Relaxed point defects in IrSi64 (R-3m)

Each is one defect in a periodic cell, named by the atoms that it adds and removes. Nearby atoms may have rearranged, and its site needn't be the most stable one. Unless it was free, the lattice is the bulk crystal's, which may come from another functional.

One interstitial Br atom (BrIrSi64), relaxed in r2SCAN with the lattice free:
66
Lattice="-7.7228 4.4516 6.4253 -7.7278 -4.4558 -6.4285 -0.0011 -8.9103 6.4289" pbc="T T T"
Ir -7.682 -4.453 -6.334
Si -7.725 -6.737 -3.579
Si -9.69 -3.323 -3.57
Si -5.746 -3.319 -3.587
Si -7.715 -4.46 -2.849
Si -7.711 -4.457 -0.453
Si -9.644 -7.818 -0.408
Si -5.769 -7.812 -0.39
Si -11.592 -4.45 -0.399
Si -3.831 -4.467 -0.394
Si -13.366 -1.197 -0.374
Si -9.648 -1.084 -0.386
Si -5.773 -1.11 -0.401
Si -7.703 -10.966 -0.305
Si -2.074 -1.203 -0.225
Si -9.651 -5.579 0.341
Si -5.776 -5.573 0.363
Si -7.711 -2.222 0.356
Si -7.711 -8.84 0.502
Si -3.934 -2.285 0.529
Si -11.532 -2.245 0.468
Si -9.653 -5.578 2.721
Si -5.772 -5.582 2.749
Si -7.718 -2.223 2.737
Si -11.6 -8.914 2.78
Si -7.727 -8.943 2.828
Si -3.832 -8.933 2.798
Si -13.522 -5.596 2.792
Si -1.893 -5.614 2.774
Si -11.638 -2.201 2.793
Si -9.636 1.146 2.802
Si -5.798 1.127 2.766
Si -3.855 -2.236 2.859
Si -9.709 -3.312 3.426
Si -7.715 -6.723 3.497
Si -5.771 -10.009 3.638
Si -11.573 -6.685 3.565
Si -3.842 -6.698 3.569
Si -13.515 -3.376 3.643
Si -1.929 -3.393 3.632
Si -5.779 -3.344 3.556
Si -11.552 0.013 3.638
Si -7.716 -0.001 3.566
Si -3.887 0.006 3.64
Si -9.678 -10.009 3.652
Si -9.717 -3.295 5.739
Si -7.688 -6.767 5.831
Si -11.533 -6.658 5.949
Si -5.69 -3.296 5.912
Si -7.713 -0.036 5.95
Si -3.866 -6.675 5.953
Si -7.685 -4.447 6.018
Si -5.773 -7.78 6.796
Si -9.623 -7.747 6.816
Si -11.531 -4.456 6.794
Si -3.848 -4.475 6.814
Si -9.614 -1.156 6.785
Si -5.799 -1.114 6.82
Si -13.369 -7.719 6.896
Si -2.033 -7.731 6.92
Si -7.716 2.081 6.907
Br -8.376 -4.459 8.141
Si -5.705 -5.623 10.143
Si -7.701 -2.13 10.218
Si -9.772 -5.649 10.307
Si -7.701 -4.467 10.579
